Relaxed crystal structures

K2Ag2ThSe4 (C2/m), relaxed in r2SCAN+rVV10:
{"group": "C2/m", "cell": {"a": 15.446, "b": 4.273, "c": 7.933, "beta": 110.72}, "sites": [["K", "4i", 0.1358, 0, 0.5716], ["Ag", "4i", 0.316, 0, 0.0111], ["Th", "2a", 0, 0, 0], ["Se", "4i", 0.1988, 0, 0.2068], ["Se", "4i", 0.4884, 0, 0.2468]]}

K2Cu2ThS4 (C2/m), relaxed in r2SCAN+rVV10:
{"group": "C2/m", "cell": {"a": 14.45, "b": 3.987, "c": 7.542, "beta": 110.29}, "sites": [["K", "4i", 0.1372, 0, 0.563], ["Cu", "4i", 0.318, 0, 0.0116], ["Th", "2a", 0, 0, 0], ["S", "4i", 0.2036, 0, 0.1762], ["S", "4i", 0.4767, 0, 0.2406]]}

K2ThCl6 (P-62m), relaxed in r2SCAN+rVV10:
{"group": "P-62m", "cell": {"a": 7.834, "c": 4.373}, "sites": [["Th", "1a", 0, 0, 0], ["K", "2d", "1/3", "2/3", 0.5], ["Cl", "3f", 0.6371, 0, 0], ["Cl", "3g", 0.2411, 0, 0.5]]}

K2ThCl6 (P-62m), relaxed in PBEsol:
{"group": "P-62m", "cell": {"a": 7.853, "c": 4.364}, "sites": [["Th", "1a", 0, 0, 0], ["K", "2d", "1/3", "2/3", 0.5], ["Cl", "3f", 0.6429, 0, 0], ["Cl", "3g", 0.2383, 0, 0.5]]}

K2ThS3 (C2/m), relaxed in r2SCAN+rVV10:
{"group": "C2/m", "cell": {"a": 7.396, "b": 12.787, "c": 7.666, "beta": 108.89}, "sites": [["Th", "4g", 0, 0.1678, 0], ["K", "2b", 0, 0.5, 0], ["K", "2c", 0, 0, 0.5], ["K", "4h", 0, 0.3446, 0.5], ["S", "4i", 0.2036, 0, 0.2112], ["S", "8j", 0.257, 0.3155, 0.2143]]}

KInThCl6 (P-6), relaxed in r2SCAN+rVV10:
{"group": "P-6", "cell": {"a": 7.895, "c": 4.359}, "sites": [["Th", "1a", 0, 0, 0], ["K", "1d", "1/3", "2/3", 0.5], ["In", "1f", "2/3", "1/3", 0.5], ["Cl", "3j", 0.6371, 0.995, 0], ["Cl", "3k", 0.2399, 0, 0.5]]}

KInThCl6 (P-62c), relaxed in r2SCAN+rVV10:
{"group": "P-62c", "cell": {"a": 7.894, "c": 8.719}, "sites": [["Th", "2a", 0, 0, 0], ["K", "2c", "1/3", "2/3", 0.25], ["In", "2d", "2/3", "1/3", 0.25], ["Cl", "6g", 0.6394, 0, 0], ["Cl", "6h", 0.2386, -0.0026, 0.25]]}

KAgThS3 (Cmcm), relaxed in r2SCAN+rVV10:
{"group": "Cmcm", "cell": {"a": 4.184, "b": 13.73, "c": 10.696}, "sites": [["Th", "4a", 0, 0, 0], ["K", "4c", 0, 0.7419, 0.25], ["Ag", "4c", 0, 0.4583, 0.25], ["S", "4c", 0, 0.0678, 0.25], ["S", "8f", 0, 0.3687, 0.0474]]}

K2ThCl6 (C2/c), relaxed in r2SCAN+rVV10:
{"group": "C2/c", "cell": {"a": 8.086, "b": 13.91, "c": 8.686, "beta": 90.71}, "sites": [["Th", "4e", 0, 0.0538, 0.25], ["K", "8f", -0.0354, 0.3414, 1.0047], ["Cl", "8f", 0.9492, 0.8869, 0.4439], ["Cl", "8f", 0.2112, 0.2109, 0.2163], ["Cl", "8f", 0.31, 0.984, 0.3147]]}

K2ThCl6 (Cmcm), no spin, relaxed in r2SCAN+rVV10:
{"group": "Cmcm", "cell": {"a": 8.287, "b": 13.873, "c": 8.564}, "sites": [["Th", "4c", 0, 0.0626, 0.25], ["K", "8f", 0, 0.3472, -0.005], ["Cl", "8f", 0, 0.8859, 0.4414], ["Cl", "8g", 0.2056, 0.2243, 0.25], ["Cl", "8g", 0.309, 0.9945, 0.25]]}

K2ThCl6 (Pbcn), relaxed in r2SCAN+rVV10:
{"group": "Pbcn", "cell": {"a": 8.127, "b": 13.974, "c": 8.736}, "sites": [["Th", "4c", 0, 0.0497, 0.25], ["K", "8d", 0.0379, 0.3442, 0.9973], ["Cl", "8d", 0.9518, 0.887, 0.4474], ["Cl", "8d", 0.2141, 0.2047, 0.2199], ["Cl", "8d", 0.3085, 0.9786, 0.312]]}
